Relaxed point defects in ScTaO4 (Cmmm)

Each is one defect in a periodic cell, named by the atoms that it adds and removes. Nearby atoms may have rearranged, and its site needn't be the most stable one. Unless it was free, the lattice is the bulk crystal's, which may come from another functional.

N in place of one O atom (NO47Sc12Ta12, charge +1), loosely relaxed in r2SCAN:
72
Lattice="6.8585 -6.6585 0 6.8585 6.6585 0 0 -6.6585 9.3582" pbc="T T T"
Ta 3.441 -3.325 0.005
Ta 10.3 -3.314 0.014
O 6.846 -2.043 0.001
O 3.399 -1.375 0.002
O 6.897 4.612 0.019
O 7.436 -5.109 0.604
N 8.033 -6.271 1.36
O 4.742 -3.345 1.545
O 12.348 -0.057 1.54
O 8.09 -0.04 1.542
Sc 3.402 0.052 1.53
O 9.024 3.301 1.55
Sc 6.892 -3.304 1.636
O 9.048 -3.254 1.574
O 5.551 -0.035 1.554
Sc 10.213 0.001 1.553
Sc 6.888 3.235 1.565
O 4.741 3.343 1.563
O 6.964 -8.57 3.036
Ta 6.794 -6.629 3.086
O 3.417 -5.274 3.112
O 10.307 -5.261 3.118
Ta 3.445 -3.326 3.122
Ta 10.319 -3.303 3.135
O 6.875 -1.964 3.144
O 3.355 -1.36 3.064
O 10.291 -1.354 3.129
Ta 6.809 -0.009 3.093
O 6.858 1.941 3.133
O 6.79 -4.685 3.181
Sc 0.039 -3.307 4.638
O 5.547 -6.664 4.681
Sc 10.257 -6.663 4.655
O 8.09 -6.647 4.662
O 2.165 -3.324 4.669
O 4.713 -3.3 4.681
Sc 6.875 -3.298 4.71
O 9.027 -3.319 4.686
O 11.604 -3.299 4.684
O 5.556 -0.01 4.66
O 8.118 -0.001 4.667
Sc 10.266 0.014 4.679
O 6.874 -8.618 6.213
Ta 6.833 -6.636 6.208
O 3.402 -5.274 6.245
O 10.254 -5.274 6.207
O 6.855 -4.712 6.237
Ta 10.312 -3.323 6.243
O 3.395 -1.366 6.231
O 10.272 -1.37 6.243
Ta 6.876 0.02 6.195
O 6.886 1.983 6.222
Ta 3.451 -3.319 6.252
O 6.825 -1.942 6.285
Sc 6.892 -9.9 7.692
O 4.753 -10.023 7.812
O 9.003 -9.983 7.814
O 1.202 -6.68 7.797
Sc 3.36 -6.658 7.8
O 5.55 -6.708 7.779
O 8.099 -6.698 7.794
Sc 10.226 -6.632 7.776
O 12.378 -6.538 7.757
Sc 6.873 -3.394 7.784
O 4.726 -3.31 7.79
O 9.023 -3.336 7.792
O 10.339 -8.016 9.324
Ta 6.801 -6.711 9.322
O 3.488 -5.257 9.33
O 6.843 -4.766 9.346
Ta 6.671 -0.206 9.297
O 10.263 -5.282 9.352

N in place of one O atom (NO47Sc12Ta12, charge +3), loosely relaxed in r2SCAN:
72
Lattice="6.8585 -6.6585 0 6.8585 6.6585 0 0 -6.6585 9.3582" pbc="T T T"
Ta 10.249 -3.186 0.013
O 6.843 -1.997 0.007
O 3.395 -1.361 0.041
O 10.337 -1.332 0.001
O 2.748 1.298 0.046
O 10.331 1.374 0.008
O 6.903 1.905 0.003
Ta 10.224 3.326 0.016
O 6.967 4.647 0.019
Ta 6.916 -0.037 0.064
O 7.316 -4.782 0.155
N 1.504 0.985 0.655
O 5.748 -6.635 1.513
O 4.686 3.202 1.477
O 4.721 -3.332 1.574
Sc 6.847 -3.277 1.635
O 9.011 -3.204 1.601
Sc 3.564 -0.044 1.623
O 5.582 0.003 1.551
O 8.162 -0.043 1.583
Sc 10.319 0.046 1.582
Sc 6.85 3.256 1.579
O 9.008 3.273 1.57
O 6.908 -8.557 3.049
O 3.455 -5.304 3.14
O 10.264 -5.298 3.108
O 6.88 -4.75 3.121
Ta 3.462 -3.351 3.125
Ta 10.261 -3.337 3.144
O 6.845 -1.956 3.149
O 3.319 -1.374 3.086
O 10.447 -1.368 3.101
Ta 6.835 0.003 3.147
O 6.875 1.945 3.135
Ta 6.636 -6.653 3.34
O 5.533 -0.002 4.619
O 8.05 -6.685 4.696
Sc 10.207 -6.689 4.682
Sc 0.036 -3.316 4.669
O 2.17 -3.341 4.701
O 4.716 -3.339 4.668
Sc 6.882 -3.333 4.708
O 9.028 -3.304 4.667
O 11.597 -3.346 4.68
O 8.108 -0.031 4.669
Sc 10.197 -0.026 4.692
O 5.477 -6.673 4.791
O 10.232 -5.295 6.213
O 6.869 -4.737 6.239
Ta 3.441 -3.355 6.241
Ta 10.383 -3.353 6.242
O 10.268 -1.401 6.239
Ta 6.822 -0.011 6.183
O 6.844 1.949 6.226
O 6.843 -8.626 6.256
O 3.416 -5.305 6.265
O 6.736 -1.977 6.259
O 3.493 -1.385 6.264
Ta 6.853 -6.67 6.375
O 8.097 -0.103 7.655
O 4.732 -10.021 7.821
Sc 6.896 -9.974 7.762
O 9.007 -9.917 7.782
Sc 3.374 -6.745 7.756
O 8.152 -6.703 7.827
Sc 10.276 -6.609 7.769
O 12.414 -6.584 7.787
Sc 6.866 -3.405 7.783
O 9.028 -3.342 7.796
O 5.557 -6.659 7.856
O 4.685 -3.463 7.903
Ta 6.793 -0.168 9.229

N in place of one O atom (NO47Sc12Ta12, atomic moments summing to 0.7 μB), loosely relaxed in r2SCAN:
72
Lattice="6.8585 -6.6585 0 6.8585 6.6585 0 0 -6.6585 9.3582" pbc="T T T"
O 6.875 -4.716 0.019
Ta 3.47 -3.333 0.005
Ta 10.253 -3.328 0.005
O 6.877 4.713 0.021
O 4.716 -3.339 1.555
Sc 6.862 -3.31 1.561
O 9.009 -3.326 1.554
N 1.309 -0.001 1.556
Sc 3.507 -0.001 1.557
O 5.604 -0.002 1.557
O 8.142 -0.002 1.556
Sc 10.268 -0.001 1.556
O 12.392 -0.002 1.553
O 4.716 3.337 1.565
Sc 6.863 3.307 1.558
O 9.011 3.323 1.563
O 6.872 -8.604 3.102
Ta 6.808 -6.659 3.101
O 3.441 -5.287 3.122
O 10.289 -5.278 3.115
O 6.874 -4.716 3.101
Ta 3.396 -3.333 3.123
Ta 10.33 -3.328 3.124
O 6.861 -1.96 3.126
O 3.46 -1.383 3.115
O 10.269 -1.374 3.121
Ta 6.867 -0.003 3.112
O 6.862 1.956 3.125
O 5.539 -6.659 4.72
O 8.104 -6.66 4.688
Sc 10.25 -6.66 4.666
Sc 0.009 -3.328 4.685
O 2.151 -3.329 4.671
O 4.717 -3.343 4.684
Sc 6.867 -3.335 4.68
O 9.011 -3.333 4.681
O 11.575 -3.318 4.675
O 5.564 -0.001 4.659
O 8.13 -0.001 4.674
Sc 10.258 -0.001 4.685
O 6.859 -8.618 6.25
Ta 6.825 -6.661 6.222
O 3.402 -5.282 6.245
O 10.289 -5.284 6.226
O 6.859 -4.702 6.25
Ta 3.473 -3.331 6.243
Ta 10.255 -3.33 6.243
O 6.857 -1.96 6.23
O 3.402 -1.379 6.225
O 10.29 -1.378 6.245
Ta 6.826 -0.001 6.222
O 6.857 1.957 6.23
O 4.716 -10.002 7.802
Sc 6.866 -9.992 7.793
O 9.011 -9.991 7.804
O 1.249 -6.659 7.781
Sc 3.396 -6.659 7.804
O 5.567 -6.66 7.81
O 8.133 -6.66 7.8
Sc 10.265 -6.66 7.785
O 12.401 -6.661 7.751
O 4.717 -3.317 7.793
Sc 6.866 -3.327 7.798
O 9.01 -3.329 7.795
O 10.299 -8.033 9.349
Ta 6.873 -6.659 9.333
Ta 13.675 -6.66 9.343
O 10.27 -5.286 9.35
O 6.859 -8.617 9.355
O 3.431 -8.041 9.356
O 3.461 -5.278 9.355
O 6.859 -4.702 9.355

N in place of one O atom (NO47Sc12Ta12, charge +2, atomic moments summing to 0.7 μB), loosely relaxed in r2SCAN:
72
Lattice="6.8585 -6.6585 0 6.8585 6.6585 0 0 -6.6585 9.3582" pbc="T T T"
O 3.372 -1.36 0.018
Ta 6.756 -0.038 0.076
O 7.343 -5.076 0.415
N 7.997 -6.123 1.01
O 4.763 -3.342 1.536
O 9.068 -3.219 1.498
O 8.083 -0.049 1.532
Sc 3.408 0.073 1.536
O 9.041 3.29 1.539
Sc 6.92 -3.264 1.624
O 5.522 -0.017 1.59
Sc 10.184 0.015 1.566
O 12.376 0.004 1.64
Sc 6.914 3.241 1.561
O 4.76 3.315 1.605
O 6.951 -8.541 3.017
O 3.447 -5.279 3.113
O 10.191 -5.258 3.104
O 6.883 -4.724 3.117
Ta 3.413 -3.316 3.116
Ta 10.344 -3.299 3.133
O 6.873 -1.962 3.131
O 10.262 -1.352 3.126
O 3.374 -1.35 3.052
O 6.881 1.941 3.117
Ta 6.776 -0.001 3.182
Ta 6.681 -6.637 3.312
Sc 0.037 -3.311 4.636
O 2.162 -3.316 4.636
O 8.074 -6.663 4.687
Sc 10.244 -6.659 4.652
O 4.72 -3.32 4.678
Sc 6.879 -3.311 4.692
O 9.024 -3.303 4.688
O 11.6 -3.314 4.663
O 5.538 0.005 4.656
O 8.108 -0.008 4.655
Sc 10.213 0.018 4.69
O 5.504 -6.673 4.751
O 6.885 -8.622 6.211
O 10.243 -5.277 6.207
O 6.882 -4.731 6.217
Ta 3.479 -3.315 6.234
Ta 10.277 -3.325 6.236
O 6.837 -1.952 6.241
O 3.342 -1.367 6.22
O 10.276 -1.366 6.248
O 6.927 1.983 6.208
O 3.307 -5.266 6.253
Ta 6.936 0.016 6.262
Ta 6.906 -6.654 6.365
Sc 6.918 -9.915 7.698
O 12.348 -6.53 7.659
O 4.754 -3.332 7.727
O 4.767 -10.018 7.802
Sc 3.339 -6.663 7.801
O 5.554 -6.701 7.781
Sc 10.225 -6.632 7.761
Sc 6.905 -3.393 7.758
O 9.037 -3.336 7.792
O 8.021 -0.06 7.825
O 9.037 -9.924 7.862
O 8.116 -6.709 7.861
O 6.807 -8.682 9.348
O 10.647 -7.977 9.33
Ta 13.254 -6.918 9.325
O 3.562 -5.239 9.32
O 6.831 -4.759 9.334
Ta 3.505 -9.977 9.357
O 10.299 -5.285 9.351
Ta 3.496 -3.3 9.356
O 6.833 -2.047 9.355

N in place of one O atom (NO95Sc24Ta24, charge -1), loosely relaxed in r2SCAN:
144
Lattice="0 13.3169 0 6.8585 6.6585 -9.3582 -6.8585 6.6585 -9.3582" pbc="T T T"
Sc 0.006 16.62 -17.158
Sc 0.006 23.331 -17.158
Ta 0.089 13.317 -15.676
O -0.042 11.353 -15.57
O -0.041 15.281 -15.57
O 0.008 18.02 -15.605
Ta 0.005 19.976 -15.602
O 0.009 21.932 -15.605
O -2.149 9.986 -14.032
Sc -0.001 9.991 -14.038
O 2.152 9.998 -14.046
Sc -3.407 13.317 -14.035
O -1.301 13.317 -13.978
O 1.294 13.317 -14.024
O -2.149 16.648 -14.032
Sc -0.001 16.643 -14.038
O 2.152 16.637 -14.046
O -1.277 19.976 -14.042
O 1.285 19.975 -14.041
Ta -3.433 9.988 -12.478
Ta 3.426 9.988 -12.48
O 0.022 11.358 -12.466
O -3.442 11.939 -12.473
O 3.438 11.943 -12.479
Ta -0.032 13.317 -12.525
O -3.442 14.695 -12.473
O 3.438 14.692 -12.479
O 0.023 15.277 -12.467
Ta -3.433 16.646 -12.478
Ta 3.425 16.646 -12.48
O 0.002 18.023 -12.474
O -3.419 18.601 -12.48
O 3.417 18.598 -12.485
Ta 0.003 19.976 -12.481
O -3.421 21.351 -12.48
O 3.416 21.354 -12.485
O 0.002 21.928 -12.474
O 5.558 19.976 -10.981
O -4.706 9.979 -10.912
O -2.145 9.998 -10.925
Sc 0.004 9.992 -10.918
O 2.153 9.99 -10.916
O 4.709 9.99 -10.927
O -5.573 13.317 -10.918
Sc -3.422 13.317 -10.916
O -1.281 13.317 -10.909
O 1.286 13.317 -10.901
Sc 3.416 13.317 -10.919
O 5.581 13.317 -10.918
O -2.145 16.636 -10.925
Sc 0.004 16.642 -10.918
O 2.153 16.645 -10.916
O 4.709 16.644 -10.927
O -4.706 16.656 -10.912
O -5.565 19.975 -10.937
Sc -3.425 19.976 -10.923
O -1.269 19.976 -10.917
O 1.291 19.975 -10.925
Sc 3.453 19.976 -10.924
O -3.384 8.038 -9.369
O 3.433 8.035 -9.362
O 0.012 8.613 -9.358
O 6.816 8.623 -9.389
Ta -3.419 9.986 -9.36
Ta 3.438 9.987 -9.36
O -6.85 11.361 -9.354
O 0.002 11.358 -9.355
O -3.429 11.941 -9.359
O 3.441 11.941 -9.359
Ta -6.853 13.317 -9.357
Ta 0.014 13.317 -9.373
O -3.431 14.693 -9.359
O 3.44 14.693 -9.359
O -6.849 15.273 -9.354
O 0.003 15.276 -9.355
Ta -3.418 16.649 -9.36
Ta 3.438 16.648 -9.36
O 0.011 18.022 -9.358
O 6.815 18.012 -9.389
O -3.383 18.596 -9.369
O 3.433 18.6 -9.362
Ta 0.023 19.976 -9.362
Ta -6.766 6.659 -9.289
N -5.543 6.658 -7.802
Sc -3.392 6.659 -7.801
O -1.251 6.659 -7.8
O 1.302 6.659 -7.801
Sc 3.456 6.659 -7.801
O 5.576 6.659 -7.801
O -4.703 9.967 -7.801
O -2.141 9.997 -7.8
Sc 0.007 9.99 -7.8
O 2.157 9.99 -7.8
O 4.715 9.987 -7.8
O -5.57 13.317 -7.8
Sc -3.408 13.317 -7.8
O -1.274 13.317 -7.799
O 1.292 13.317 -7.799
Sc 3.429 13.317 -7.8
O 5.581 13.317 -7.8
O -2.141 16.637 -7.8
Sc 0.007 16.644 -7.8
O 2.157 16.645 -7.8
O 4.715 16.647 -7.8
O -4.703 16.668 -7.8
O 0.011 4.705 -6.241
O -3.382 5.28 -6.232
O 3.433 5.283 -6.239
Ta 0.023 6.659 -6.239
O -3.384 8.038 -6.232
O 3.432 8.035 -6.239
O 0.012 8.613 -6.241
Ta -3.418 9.986 -6.24
Ta 3.438 9.986 -6.24
O 0.002 11.358 -6.244
O -3.43 11.941 -6.242
O 3.441 11.941 -6.241
Ta 0.016 13.317 -6.23
O -3.43 14.693 -6.242
O 3.44 14.693 -6.241
O 0.003 15.276 -6.245
Ta -3.419 16.649 -6.24
Ta 3.437 16.648 -6.24
Sc -3.425 6.659 -4.679
O -1.268 6.659 -4.684
O 1.291 6.659 -4.676
O -2.145 9.997 -4.676
Sc 0.004 9.992 -4.682
O 2.153 9.99 -4.684
Sc -3.422 13.317 -4.684
O -1.282 13.317 -4.691
O 1.287 13.317 -4.7
Sc 3.416 13.317 -4.682
O -2.145 16.637 -4.675
Sc 0.004 16.642 -4.682
O 2.153 16.645 -4.684
O 0.001 4.706 -3.126
Ta 0.003 6.659 -3.119
O 0.002 8.611 -3.126
O 0.022 11.357 -3.133
Ta -0.034 13.317 -3.083
O 0.023 15.277 -3.133
Sc -0.001 3.327 -1.563
Sc -0.001 9.991 -1.563
